Relaxed structures: Tl(0001) on Al-ended LiAlO2(101) (γ-LiAlO2 structure)

The metal film is strained to fit the substrate, and the learned potential PET-MAD placed it. DFT then relaxed the substrate's upper half and the film's two nearest planes, with the rest of the film rigid.

The substrate's slab alone (36 Al, 36 Li and 72 O atoms), relaxed in r2SCAN+rVV10:
144
Lattice="8.0807 -5.1427 0 8.0807 10.2854 0 0 0 32.8931" pbc="T T F"
Li 9.584 -2.562 5.5
Li 9.584 2.581 5.5
Li 9.584 7.723 5.5
O 8.494 -3.87 6.081
O 8.495 1.273 6.081
O 8.494 6.416 6.081
Li 8.352 -0.589 6.254
Li 8.352 4.554 6.254
Li 8.352 9.696 6.254
O 2.056 -1.148 6.477
O 10.137 -1.148 6.477
O 10.137 3.995 6.477
Li 2.047 0.66 6.793
Li 10.128 0.66 6.793
Li 10.128 5.803 6.793
Li 5.678 -0.898 7.146
Li 5.678 4.245 7.146
Li 13.758 4.245 7.146
O 5.776 1.044 7.212
O 5.776 6.187 7.212
O 13.856 6.187 7.212
Al 7.399 -3.447 7.369
Al 7.399 1.695 7.369
Al 7.399 6.838 7.369
O 7.33 -1.665 7.586
O 7.33 3.477 7.586
O 7.33 8.62 7.586
Al 2.741 -1.69 7.976
O 3.009 1.705 7.983
O 11.09 1.705 7.983
Al 2.741 3.452 7.976
Al 10.822 3.452 7.976
O 11.09 6.848 7.983
O 4.24 -0.852 8.418
Al 4.511 0.915 8.41
Al 12.592 0.915 8.41
O 4.24 4.291 8.418
O 12.321 4.291 8.418
Al 12.592 6.058 8.41
O 8.052 -4.273 8.824
O 8.052 0.87 8.824
O 8.052 6.012 8.824
Al 8.032 -0.891 9.026
Al 8.032 4.252 9.026
Al 8.032 9.395 9.026
O 9.645 -1.52 9.306
O 9.645 3.623 9.306
O 9.645 8.765 9.306
Li 1.597 1.633 9.478
Li 9.677 1.633 9.478
Li 9.677 6.775 9.478
Li 5.18 -1.602 9.969
O 5.033 1.492 9.987
O 13.114 1.492 9.987
Li 5.18 3.541 9.969
Li 13.261 3.541 9.969
O 13.114 6.635 9.987
Li 6.842 -4.16 10.406
O 6.989 -1.081 10.438
Li 6.842 0.983 10.406
O 6.989 4.062 10.438
O 15.07 4.062 10.438
Li 6.842 6.126 10.406
Li 2.348 -0.959 10.96
Li 10.429 -0.959 10.96
Li 10.429 4.184 10.96
O 2.381 1.067 11.124
O 10.461 1.067 11.124
O 10.461 6.21 11.124
Al 4.003 1.671 11.402
Al 12.084 1.671 11.402
Al 12.084 6.813 11.402
O 3.991 -1.72 11.626
O 3.991 3.423 11.626
O 12.072 3.423 11.626
O 7.776 -3.423 11.933
O 7.775 1.719 11.932
O 7.775 6.862 11.932
Al 7.57 -1.668 11.979
Al 7.57 3.474 11.978
Al 7.57 8.617 11.978
O 9.055 -0.862 12.438
Al 1.17 0.894 12.404
Al 9.25 0.894 12.403
O 9.055 4.281 12.437
Al 9.25 6.036 12.403
O 9.055 9.424 12.438
O 4.701 0.849 12.793
O 12.781 0.849 12.793
O 12.782 5.992 12.793
Al 4.705 -0.909 13.011
Al 4.705 4.234 13.011
Al 12.786 4.234 13.011
O 6.343 -1.497 13.232
O 6.343 3.646 13.231
O 14.424 3.646 13.231
Li 6.368 -3.511 13.308
Li 6.368 1.632 13.306
Li 6.368 6.775 13.306
Li 10.038 -1.656 13.905
Li 10.037 3.487 13.904
Li 10.037 8.63 13.905
O 1.733 1.478 13.965
O 9.811 1.478 13.965
O 9.813 6.62 13.964
Li 3.501 0.971 14.428
Li 11.58 0.971 14.429
Li 11.581 6.113 14.428
O 3.714 -1.077 14.465
O 3.714 4.066 14.466
O 11.795 4.065 14.465
Li 7.17 -1.17 14.936
Li 7.171 3.976 14.933
Li 7.171 9.119 14.933
O 7.158 -3.94 14.971
O 7.156 1.203 14.973
O 7.156 6.344 14.968
Al 8.792 -3.453 15.405
Al 8.789 1.692 15.402
Al 8.789 6.833 15.401
O 8.861 -1.704 15.579
O 8.86 3.441 15.575
O 8.858 8.582 15.575
O 4.494 1.723 15.892
O 12.577 1.723 15.892
O 12.577 6.864 15.889
Al 5.864 0.765 15.994
Al 5.867 5.908 15.992
Al 13.947 5.907 15.993
Al 4.281 -1.697 16.063
Al 4.283 3.448 16.064
Al 12.363 3.447 16.063
O 5.837 -0.895 16.298
O 5.841 4.247 16.297
O 13.92 4.247 16.297
Al 1.642 -0.753 16.733
Al 9.726 -0.747 16.733
Al 9.724 4.394 16.732
O 1.093 0.828 16.834
O 9.174 0.833 16.829
O 9.169 5.975 16.831
O 3.119 -1.313 17.26
O 3.123 3.839 17.262
O 11.201 3.837 17.26

The strained film alone (44 Tl atoms), relaxed in r2SCAN+rVV10:
44
Lattice="8.0807 -5.1427 0 8.0807 10.2854 0 0 0 32.8931" pbc="T T F"
Tl 3.924 0.575 19.242
Tl 11.249 1.53 19.244
Tl 10.477 7.62 19.236
Tl 6.033 -2.175 19.277
Tl 9.745 -1.769 19.3
Tl 0.151 0.101 19.288
Tl 7.612 1.052 19.258
Tl 5.373 3.841 19.259
Tl 8.996 4.34 19.31
Tl 12.656 4.816 19.268
Tl 6.817 7.159 19.259
Tl 7.981 -2.839 21.875
Tl 2.115 -0.497 21.863
Tl 5.802 -0.048 21.858
Tl 9.492 0.375 21.867
Tl 3.63 2.727 21.865
Tl 7.289 3.195 21.868
Tl 10.952 3.662 21.877
Tl 14.609 4.141 21.878
Tl 5.083 6.006 21.867
Tl 8.746 6.518 21.868
Tl 12.397 6.974 21.87
Tl 6.111 -2.2 24.367
Tl 9.784 -1.733 24.367
Tl 0.234 0.137 24.367
Tl 3.907 0.605 24.367
Tl 7.58 1.073 24.367
Tl 11.254 1.54 24.367
Tl 5.377 3.878 24.367
Tl 9.05 4.345 24.367
Tl 12.723 4.813 24.367
Tl 6.846 7.15 24.367
Tl 10.519 7.618 24.367
Tl 8.07 -2.979 27.125
Tl 2.193 -0.642 27.125
Tl 5.866 -0.174 27.125
Tl 9.539 0.293 27.125
Tl 3.662 2.631 27.125
Tl 7.336 3.098 27.125
Tl 11.009 3.566 27.125
Tl 14.682 4.033 27.125
Tl 5.132 5.904 27.125
Tl 8.805 6.371 27.125
Tl 12.478 6.839 27.125

The substrate's slab alone (36 Al, 36 Li and 72 O atoms), relaxed in r2SCAN+rVV10:
144
Lattice="8.0807 -5.1427 0 8.0807 10.2854 0 0 0 32.8931" pbc="T T F"
Li 9.584 -2.562 5.5
Li 9.584 2.581 5.5
Li 9.584 7.723 5.5
O 8.494 -3.87 6.081
O 8.495 1.273 6.081
O 8.494 6.416 6.081
Li 8.352 -0.589 6.254
Li 8.352 4.554 6.254
Li 8.352 9.696 6.254
O 2.056 -1.148 6.477
O 10.137 -1.148 6.477
O 10.137 3.995 6.477
Li 2.047 0.66 6.793
Li 10.128 0.66 6.793
Li 10.128 5.803 6.793
Li 5.678 -0.898 7.146
Li 5.678 4.245 7.146
Li 13.758 4.245 7.146
O 5.776 1.044 7.212
O 5.776 6.187 7.212
O 13.856 6.187 7.212
Al 7.399 -3.447 7.369
Al 7.399 1.695 7.369
Al 7.399 6.838 7.369
O 7.33 -1.665 7.586
O 7.33 3.477 7.586
O 7.33 8.62 7.586
Al 2.741 -1.69 7.976
O 3.009 1.705 7.983
O 11.09 1.705 7.983
Al 2.741 3.452 7.976
Al 10.822 3.452 7.976
O 11.09 6.848 7.983
O 4.24 -0.852 8.418
Al 4.511 0.915 8.41
Al 12.592 0.915 8.41
O 4.24 4.291 8.418
O 12.321 4.291 8.418
Al 12.592 6.058 8.41
O 8.052 -4.273 8.824
O 8.052 0.87 8.824
O 8.052 6.012 8.824
Al 8.032 -0.891 9.026
Al 8.032 4.252 9.026
Al 8.032 9.395 9.026
O 9.645 -1.52 9.306
O 9.645 3.623 9.306
O 9.645 8.765 9.306
Li 1.597 1.633 9.478
Li 9.677 1.633 9.478
Li 9.677 6.775 9.478
Li 5.18 -1.602 9.969
O 5.033 1.492 9.987
O 13.114 1.492 9.987
Li 5.18 3.541 9.969
Li 13.261 3.541 9.969
O 13.114 6.635 9.987
Li 6.842 -4.16 10.406
O 6.989 -1.081 10.438
Li 6.842 0.983 10.406
O 6.989 4.062 10.438
O 15.07 4.062 10.438
Li 6.842 6.126 10.406
Li 2.348 -0.959 10.96
Li 10.429 -0.959 10.96
Li 10.429 4.184 10.96
O 2.381 1.067 11.124
O 10.461 1.067 11.124
O 10.461 6.21 11.124
Al 4.003 1.671 11.402
Al 12.084 1.671 11.402
Al 12.084 6.813 11.402
O 3.99 -1.72 11.62
O 3.99 3.423 11.62
O 12.071 3.423 11.62
O 7.775 -3.423 11.936
O 7.775 1.719 11.936
O 7.775 6.862 11.936
Al 7.569 -1.664 11.98
Al 7.569 3.478 11.98
Al 7.569 8.621 11.98
O 9.059 -0.864 12.426
Al 1.17 0.89 12.404
Al 9.25 0.89 12.404
O 9.059 4.278 12.426
Al 9.25 6.033 12.404
O 9.059 9.421 12.426
O 4.697 0.849 12.796
O 12.777 0.849 12.796
O 12.777 5.991 12.796
Al 4.698 -0.912 13.009
Al 4.698 4.231 13.009
Al 12.779 4.231 13.009
O 6.336 -1.492 13.225
O 6.336 3.651 13.225
O 14.417 3.651 13.225
Li 6.371 -3.526 13.284
Li 6.371 1.617 13.284
Li 6.371 6.76 13.284
Li 10.017 -1.641 13.914
Li 10.017 3.502 13.914
Li 10.017 8.645 13.914
O 1.721 1.462 13.975
O 9.802 1.462 13.975
O 9.802 6.604 13.975
Li 3.493 0.965 14.426
Li 11.574 0.965 14.426
Li 11.574 6.107 14.426
O 3.705 -1.086 14.459
O 3.705 4.057 14.459
O 11.785 4.057 14.459
O 7.117 -3.696 15.026
Li 7.043 -1.596 15.017
O 7.117 1.446 15.026
Li 7.043 3.547 15.017
O 7.117 6.589 15.026
Li 7.043 8.689 15.017
Al 8.812 -3.441 15.426
Al 8.812 1.701 15.426
Al 8.811 6.844 15.426
O 8.882 -1.691 15.581
O 8.882 3.452 15.581
O 8.882 8.595 15.581
O 4.474 1.711 15.896
O 12.554 1.711 15.896
O 12.554 6.853 15.896
Al 5.866 0.767 15.96
Al 5.866 5.91 15.96
Al 13.947 5.91 15.96
Al 4.266 -1.702 16.06
Al 4.266 3.441 16.06
Al 12.346 3.441 16.06
O 5.83 -0.893 16.265
O 5.83 4.25 16.265
O 13.911 4.25 16.265
Al 1.643 -0.741 16.746
Al 9.724 -0.741 16.746
Al 9.724 4.402 16.746
O 1.067 0.83 16.854
O 9.147 0.83 16.854
O 9.147 5.973 16.854
O 3.125 -1.293 17.268
O 3.125 3.85 17.268
O 11.205 3.85 17.268

The strained film alone (44 Tl atoms), relaxed in r2SCAN+rVV10:
44
Lattice="8.0807 -5.1427 0 8.0807 10.2854 0 0 0 32.8931" pbc="T T F"
Tl 6.35 -2.147 19.661
Tl 10.023 -1.68 19.661
Tl 0.473 0.19 19.661
Tl 4.146 0.658 19.661
Tl 7.819 1.125 19.661
Tl 11.492 1.593 19.661
Tl 5.615 3.93 19.661
Tl 9.288 4.398 19.661
Tl 12.961 4.865 19.661
Tl 7.085 7.203 19.661
Tl 10.758 7.671 19.661
Tl 8.291 -2.814 22.255
Tl 2.414 -0.477 22.255
Tl 6.087 -0.01 22.255
Tl 9.76 0.458 22.255
Tl 3.883 2.796 22.255
Tl 7.556 3.263 22.255
Tl 11.229 3.731 22.255
Tl 14.902 4.198 22.255
Tl 5.352 6.068 22.255
Tl 9.025 6.536 22.255
Tl 12.698 7.003 22.255
Tl 6.37 -2.142 24.743
Tl 10.043 -1.674 24.743
Tl 0.493 0.196 24.743
Tl 4.166 0.664 24.743
Tl 7.839 1.131 24.743
Tl 11.512 1.599 24.743
Tl 5.635 3.936 24.743
Tl 9.308 4.404 24.743
Tl 12.981 4.871 24.743
Tl 7.105 7.209 24.743
Tl 10.778 7.676 24.743
Tl 8.329 -2.921 27.502
Tl 2.452 -0.583 27.502
Tl 6.125 -0.116 27.502
Tl 9.798 0.352 27.502
Tl 3.921 2.689 27.502
Tl 7.594 3.157 27.502
Tl 11.267 3.624 27.502
Tl 14.94 4.092 27.502
Tl 5.391 5.962 27.502
Tl 9.063 6.429 27.502
Tl 12.736 6.897 27.502
